Relaxed surfaces of CuSn (P63/mmc)

Miller indices refer to the conventional cell with roughly a = 4.1 Å, c = 5.1 Å. A slab's termination, or an adsorbate's site, needn't be the most stable one. Unless it was free, the lattice is the bulk crystal's, which may come from another functional.

A (10-10) slab (4 Cu and 4 Sn atoms), relaxed in RPBE:
8
Lattice="4.2409 0 0 0 5.135 0 0 0 20.4012" pbc="T T F"
Sn 0 3.851 7.399
Cu 2.12 2.58 8.43
Cu 2.12 5.122 8.43
Sn 0 1.284 9.444
Sn 2.12 3.851 10.957
Cu 0 0.013 11.971
Cu 0 2.555 11.971
Sn 2.12 1.284 13.002

A (10-10) slab with H added as an adsorbate (8 Cu, 1 H and 8 Sn atoms), relaxed in RPBE with the first 8 atoms held:
17
Lattice="4.2409 5.135 0 -4.2409 5.135 0 0 0 20.4012" pbc="T T F"
Sn 0 3.851 6.149
Sn 0 8.986 6.149
Cu -2.12 2.58 7.18
Cu 2.12 2.58 7.18
Cu -2.12 5.122 7.18
Cu 2.12 5.122 7.18
Sn 0 1.284 8.194
Sn 0 6.419 8.194
Sn -2.12 3.828 9.734
Sn 2.12 3.872 9.733
Cu 0.025 2.548 10.755
Cu -4.217 5.153 10.754
Cu -0.024 5.153 10.754
Cu -0.025 7.683 10.755
Sn 2.12 6.418 11.735
Sn -2.12 6.417 11.858
H -2.12 6.417 13.616

A (10-10) slab with H added as an adsorbate (8 Cu, 1 H and 8 Sn atoms), relaxed in RPBE with the first 8 atoms held:
17
Lattice="4.2409 5.135 0 -4.2409 5.135 0 0 0 20.4012" pbc="T T F"
Sn 0 3.851 6.149
Sn 0 8.986 6.149
Cu -2.12 2.58 7.18
Cu 2.12 2.58 7.18
Cu -2.12 5.122 7.18
Cu 2.12 5.122 7.18
Sn 0 1.284 8.194
Sn 0 6.419 8.194
Sn -2.088 3.851 9.69
Sn 2.1 3.851 9.697
Cu 0.003 2.544 10.76
Cu -4.233 5.128 10.829
Cu 0.003 5.158 10.76
Cu 0.008 7.709 10.829
Sn -2.116 6.423 11.788
Sn 2.125 6.415 11.788
H 0.047 8.986 11.869

A (10-10) slab with H added as an adsorbate (8 Cu, 1 H and 8 Sn atoms), relaxed in RPBE with the first 8 atoms held:
17
Lattice="4.2409 5.135 0 -4.2409 5.135 0 0 0 20.4012" pbc="T T F"
Sn 0 3.851 6.149
Sn 0 8.986 6.149
Cu -2.12 2.58 7.18
Cu 2.12 2.58 7.18
Cu -2.12 5.122 7.18
Cu 2.12 5.122 7.18
Sn 0 1.284 8.194
Sn 0 6.419 8.194
Sn -2.163 3.875 9.73
Sn 2.075 3.916 9.673
Cu -0.03 7.691 10.651
Cu -0.058 2.621 10.754
Cu 0.036 5.205 10.776
Cu 4.154 5.176 10.798
Sn -2.152 6.456 11.668
H 3.183 4.906 12.094
Sn 2.102 6.611 12.132

A (10-10) slab with OH added as an adsorbate (8 Cu, 1 H, 1 O and 8 Sn atoms), relaxed in RPBE with the first 8 atoms held:
18
Lattice="4.2409 5.135 0 -4.2409 5.135 0 0 0 20.4012" pbc="T T F"
Sn 0 3.851 6.149
Sn 0 8.986 6.149
Cu -2.12 2.58 7.18
Cu 2.12 2.58 7.18
Cu -2.12 5.122 7.18
Cu 2.12 5.122 7.18
Sn 0 1.284 8.194
Sn 0 6.419 8.194
Sn -2.146 3.814 9.711
Sn 2.095 3.888 9.711
Cu -0.009 0.018 10.735
Cu -0.009 2.55 10.735
Cu -0.042 5.153 10.749
Cu -0.042 7.685 10.749
Sn -2.157 6.419 11.832
Sn 2.102 6.419 11.753
O -2.319 6.419 13.859
H -1.443 6.419 14.281
